Relaxed point defects in BaInGeF (P4/nmm)

Each is one defect in a periodic cell, named by the atoms that it adds and removes. Nearby atoms may have rearranged, and its site needn't be the most stable one. Unless it was free, the lattice is the bulk crystal's, which may come from another functional.

One In vacancy (Ba12F12Ge12In11), relaxed in r2SCAN+rVV10:
47
Lattice="-4.4523 8.9046 0 -4.4523 0 -9.5516 -13.3569 0 0" pbc="T T T"
In -5.522 1.09 -9.55
In -16.68 3.332 -9.535
In -7.78 3.314 -9.546
In -12.256 3.361 -9.536
In -18.921 5.614 -9.495
In -14.509 5.655 -9.537
In -12.245 7.796 -9.488
Ge -14.457 1.171 -9.433
In -20.944 7.78 -9.303
In -16.888 7.811 -9.32
Ge -14.466 3.37 -7.854
Ge -10.008 3.377 -7.84
Ge -5.565 3.404 -7.805
Ge -14.5 7.835 -7.781
Ge -9.983 7.83 -7.78
Ba -7.798 1.129 -6.206
Ba -16.711 1.155 -6.202
Ba -12.212 1.17 -6.231
Ba -16.657 5.537 -6.205
Ba -7.832 5.527 -6.181
Ba -12.233 5.566 -6.202
F -14.449 1.06 -4.82
F -10.026 1.121 -4.764
F -14.46 5.521 -4.766
F -5.558 5.613 -4.823
F -16.755 7.803 -4.844
F -12.237 7.796 -4.761
F -7.725 7.797 -4.826
F -5.568 1.133 -4.742
F -16.686 3.339 -4.742
F -12.237 3.329 -4.737
F -7.796 3.326 -4.723
F -10.024 5.547 -4.736
Ba -14.483 7.764 -3.363
Ba -14.454 3.306 -3.309
Ba -10.018 3.314 -3.276
Ba -5.566 3.353 -3.325
Ba -10.01 7.789 -3.336
Ba -5.545 7.779 -3.284
Ge -3.333 1.072 -1.706
Ge -12.259 5.549 -1.689
Ge -16.669 5.552 -1.697
Ge -7.794 5.569 -1.7
Ge -12.098 1.008 -1.577
Ge -7.92 1.027 -1.605
In -5.604 1.105 -0.003
In -5.521 5.624 -0.001

One F vacancy (Ba12F11Ge12In12), relaxed in r2SCAN+rVV10:
47
Lattice="-4.4523 8.9046 0 -4.4523 0 -9.5516 -13.3569 0 0" pbc="T T T"
In -16.709 3.332 -9.538
In -12.25 3.314 -9.536
In -14.473 5.549 -9.525
In -18.917 5.598 -9.506
In -21.157 7.811 -9.534
In -16.697 7.819 -9.528
Ge -14.483 3.279 -7.798
Ge -9.994 3.324 -7.85
Ge -5.58 3.346 -7.817
Ge -14.446 7.802 -7.844
Ge -10.035 7.783 -7.83
Ge -18.934 7.861 -7.791
Ba -16.84 1.114 -6.318
Ba -12.105 1.115 -6.329
Ba -7.793 1.111 -6.221
Ba -16.695 5.568 -6.222
Ba -12.25 5.558 -6.226
Ba -7.793 5.571 -6.215
F -10.012 1.121 -4.774
F -5.578 1.104 -4.768
F -16.639 3.297 -4.779
F -12.304 3.294 -4.788
F -7.796 3.344 -4.778
F -5.554 5.542 -4.783
F -14.477 5.595 -4.787
F -10.027 5.559 -4.787
F -16.754 7.844 -4.79
F -12.249 7.779 -4.779
F -7.737 7.836 -4.776
Ba -10.03 3.343 -3.339
Ba -5.56 3.321 -3.34
Ba -14.48 7.814 -3.336
Ba -10.016 7.78 -3.343
Ba -14.468 3.493 -3.232
Ba -5.565 7.641 -3.233
Ge -12.298 1.119 -1.777
Ge -7.794 1.111 -1.757
Ge -3.287 1.112 -1.795
Ge -7.811 5.537 -1.718
Ge -16.681 5.58 -1.703
Ge -12.243 5.583 -1.688
In -10.034 1.116 -0.061
In -5.544 1.111 -0.079
In -1.124 1.113 -0.021
In -3.324 3.332 -0.012
In -5.573 5.551 -0.006
In -7.788 7.79 -0.023
